Relaxed surfaces of Fe2MgPdO6 (Pna21)

Miller indices refer to the conventional cell with roughly a = 5.1 Å, b = 8.9 Å, c = 9.5 Å. A slab's termination, or an adsorbate's site, needn't be the most stable one. Unless it was free, the lattice is the bulk crystal's, which may come from another functional.

A (100) slab (16 Fe, 8 Mg, 48 O and 8 Pd atoms), relaxed in r2SCAN+U:
80
Lattice="8.7393 0 0 0 9.5415 0 0 0 25.5783" pbc="T T F"
O 5.985 1.722 7.298
O 8.521 2.07 7.518
O 7.072 6.875 7.841
O 0.783 5.006 7.881
Fe 7.18 0.942 8.234
Pd 1.147 3.079 8.35
Mg 4.862 2.853 8.404
Fe 7.731 5.309 8.476
O 2.422 8.003 8.649
O 8.428 9.092 8.661
O 2.966 3.611 8.914
O 6.151 4.305 8.885
O 5.837 9.087 9.042
Fe 1.652 6.305 9.087
Pd 7.226 7.803 9.548
Fe 1.36 9.28 9.499
Mg 4.198 7.752 9.608
O 1.475 1.622 9.754
O 4.354 1.629 9.867
O 7.14 1.722 9.95
O 8.675 6.445 10.021
O 3.017 6.119 10.312
O 5.789 6.638 10.428
Fe 5.726 4.679 10.635
Pd 2.94 2.687 10.675
Fe 5.776 0.782 10.84
Mg 8.523 2.616 10.953
O 1.491 8.747 11.281
O 7.242 8.684 11.437
O 4.452 8.752 11.371
O 7.234 4.105 11.53
O 1.475 3.741 11.598
O 4.242 3.907 11.589
Fe 2.923 5.471 12.059
Mg 0.167 7.502 12.159
Pd 5.787 7.545 12.237
Fe 2.91 9.333 12.301
O 2.914 1.723 12.484
O 5.833 1.442 12.615
O 8.718 1.62 12.635
O 1.464 6.213 12.976
O 4.349 6.39 12.956
O 7.284 6.494 13.107
Fe 7.28 4.562 13.289
Mg 4.536 2.731 13.432
Pd 1.417 2.774 13.354
Fe 7.292 0.701 13.532
O 5.844 8.512 13.992
O 8.611 8.678 14.001
O 2.865 8.875 14.061
O 2.872 3.913 14.153
O 0.082 3.982 14.22
O 5.86 3.977 14.309
Mg 4.154 7.387 14.637
Fe 1.406 5.553 14.75
Pd 7.31 7.458 14.915
Fe 1.357 9.45 14.955
O 1.419 1.867 15.162
O 7.387 1.349 15.279
O 4.306 1.675 15.569
O 2.77 6.492 15.641
O 8.723 6.4 15.723
O 5.844 6.394 15.836
Pd 2.856 3.032 16.043
Mg 8.568 2.981 15.982
Fe 5.729 4.51 16.091
Fe 6.022 1.535 16.504
O 1.467 4.316 16.549
O 7.335 8.382 16.676
O 1.781 9.076 16.706
O 6.792 3.233 16.941
O 4.058 4.321 16.929
Fe 3.361 0.539 17.115
Mg 0.492 7.624 17.187
Pd 5.516 7.85 17.241
Fe 2.81 5.713 17.356
O 5.153 0.235 17.709
O 2.702 2.104 17.75
O 4.151 6.841 18.073
O 1.615 6.492 18.292

A (011) slab (16 Fe, 8 Mg, 48 O and 8 Pd atoms), relaxed in r2SCAN+U with the first 30 atoms held:
80
Lattice="5.2972 0 0 0 12.9389 0 0 0 26.4504" pbc="T T F"
O 1.636 1.029 10.93
O 1.013 7.499 10.93
O 0.165 4.922 11.211
O 2.483 11.392 11.211
Fe 0.726 2.648 11.296
Fe 1.923 9.117 11.296
Mg 3.395 0.436 11.747
Mg 4.55 6.905 11.747
O 4.305 2.233 11.833
O 3.641 8.703 11.833
O 2.83 5.741 12.301
O 5.116 12.211 12.301
Fe 3.375 3.733 12.48
Fe 4.571 10.202 12.48
O 1.656 3.161 12.846
O 0.992 9.631 12.846
O 2.614 0.343 13.605
O 0.035 6.812 13.605
Fe 1.773 6.308 13.798
Fe 0.876 12.777 13.798
O 4.285 3.955 14.124
O 3.661 10.425 14.124
O 5.263 1.231 14.574
Mg 0.747 3.089 14.644
O 2.683 7.7 14.574
Mg 1.902 9.559 14.644
Fe 3.525 0.994 15.059
Fe 4.421 7.463 15.059
O 1.687 4.94 15.182
O 0.962 11.409 15.182
O 0.198 0.995 7.073
O 2.448 7.465 7.073
Fe 1.791 0.379 7.472
Fe 0.854 6.848 7.473
O 3.653 4.558 7.702
O 4.293 11.027 7.702
O 2.777 1.815 7.941
O 5.167 8.285 7.941
Mg 2.042 3.638 8.394
Mg 0.606 10.107 8.394
Fe 4.511 1.535 8.504
Fe 3.432 8.004 8.503
O 0.958 5.44 8.7
O 1.69 11.91 8.7
O 0.209 2.984 9.268
O 2.439 9.454 9.269
Pd 4.5 4.735 9.428
Pd 3.446 11.204 9.428
O 4.337 0.072 9.806
O 3.608 6.541 9.806
O 2.819 4.005 10.261
O 5.126 10.474 10.261
Pd 1.868 5.76 10.559
Pd 0.781 12.23 10.559
O 2.477 2.409 15.81
O 0.172 8.878 15.809
Pd 3.398 4.18 15.89
Pd 4.548 10.649 15.89
O 4.305 5.975 16.279
O 3.641 12.444 16.28
O 5.11 3.419 16.612
O 2.836 9.888 16.613
Pd 0.731 5.186 17.02
Pd 1.918 11.655 17.019
O 1.054 0.416 17.472
O 1.595 6.887 17.472
O 2.448 4.365 17.658
O 0.201 10.832 17.657
Fe 2.03 1.997 17.87
Fe 0.617 8.468 17.871
Mg 3.398 6.299 18.133
Mg 4.548 12.768 18.133
O 3.743 1.64 18.468
O 4.202 8.11 18.468
Fe 4.774 3.186 18.64
Fe 3.17 9.655 18.642
O 4.951 5.108 18.69
O 2.995 11.577 18.69
O 1.024 2.57 19.249
O 1.623 9.041 19.25

A (012) slab (24 Fe, 12 Mg, 72 O and 12 Pd atoms), relaxed in r2SCAN+U with the first 53 atoms held:
120
Lattice="5.2972 0 0 0 19.9133 0 0 0 28.0234" pbc="T T F"
O 4.285 8.315 11.347
O 1.013 18.305 11.366
Pd 1.87 16.539 11.566
O 2.814 14.781 11.823
O 3.641 19.736 11.83
Fe 4.571 1.451 11.957
O 2.614 4.728 12.025
O 1.687 9.589 12.03
Mg 0.747 7.663 12.12
Mg 4.55 18.007 12.331
Fe 0.876 4.314 12.371
O 0.992 1.028 12.489
O 0.165 15.958 12.465
O 5.263 5.882 12.655
O 4.335 10.92 12.757
Pd 3.427 9.101 12.941
Fe 3.525 5.815 13.191
O 2.83 17.085 13.231
Fe 0.726 13.833 13.281
O 3.661 2.193 13.441
O 2.468 7.405 13.382
O 1.636 12.183 13.459
Pd 0.779 10.417 13.66
O 5.132 8.659 13.916
O 4.305 13.615 13.924
O 0.962 3.468 14.124
Fe 3.375 15.243 14.051
O 0.035 18.52 14.119
Mg 1.902 1.542 14.213
Mg 3.395 11.886 14.425
Fe 1.773 18.106 14.465
O 2.483 9.836 14.559
O 1.656 14.82 14.582
O 2.683 19.674 14.749
O 3.61 4.799 14.85
Pd 4.518 2.98 15.035
O 5.116 10.964 15.325
Fe 4.421 19.607 15.284
Fe 1.923 7.712 15.375
O 0.181 1.283 15.476
O 4.285 15.985 15.535
O 1.013 6.062 15.553
Pd 1.87 4.296 15.753
O 2.814 2.538 16.01
O 3.641 7.493 16.018
Fe 4.571 9.122 16.145
O 2.614 12.399 16.212
O 1.687 17.26 16.217
Mg 0.747 15.334 16.307
Mg 4.55 5.765 16.518
Fe 0.876 11.985 16.559
O 0.165 3.715 16.652
O 0.992 8.699 16.676
O 4.272 0.647 7.211
O 2.379 16.983 7.725
O 1.668 1.832 7.906
Mg 0.684 0.04 8.166
O 5.096 18.111 8.229
Fe 0.768 16.577 8.287
O 4.325 3.125 8.604
Pd 3.409 1.377 8.763
Fe 3.386 17.923 8.913
O 2.7 9.166 9.078
O 1.617 4.426 9.214
O 3.662 14.552 9.244
O 2.413 19.529 9.178
Fe 0.639 5.942 9.334
Pd 0.755 2.666 9.471
O 4.14 6.025 9.479
O 5.138 0.931 9.817
O 0.179 10.903 9.828
Fe 3.269 7.68 9.908
O 0.958 15.66 9.919
Mg 3.39 4.162 10.147
Fe 1.862 10.372 10.134
Mg 2.043 13.79 10.202
O 2.497 2.083 10.385
O 1.56 7.049 10.423
O 2.768 11.987 10.412
O 3.608 17.04 10.628
Pd 4.508 15.208 10.839
Fe 4.508 11.857 10.972
Fe 1.932 0.05 11.178
O 5.099 3.334 11.156
O 0.207 13.519 11.263
O 5.277 13.572 16.855
O 4.33 18.638 16.925
Pd 3.421 16.804 17.118
Fe 3.519 13.523 17.343
O 2.853 4.896 17.446
Fe 0.65 1.589 17.57
O 2.51 15.13 17.63
O 1.629 19.903 17.725
O 3.749 9.557 17.82
Pd 0.753 18.139 17.86
Fe 3.21 2.948 17.969
Fe 1.704 6.306 18.028
O 5.132 16.356 18.084
O 4.239 1.454 18.282
O 5.212 6.365 18.303
O 0.948 11.163 18.255
Mg 3.417 19.53 18.552
O 1.647 2.617 18.71
Mg 1.834 9.394 18.681
O 2.472 17.571 18.738
Fe 4.32 7.913 18.881
O 3.645 12.63 19.048
O 2.533 7.478 19.099
Pd 4.529 10.784 19.326
O 4.992 18.668 19.468
Fe 2.126 15.592 19.713
O 0.126 9.071 19.76
O 1.203 13.983 19.855
Pd 1.887 12.141 19.972
Fe 4.852 16.862 20.106
O 2.82 10.375 20.208
Mg 4.716 13.628 20.429
O 3.804 15.363 20.484
O 0.112 11.756 20.809
O 1.11 16.542 20.88
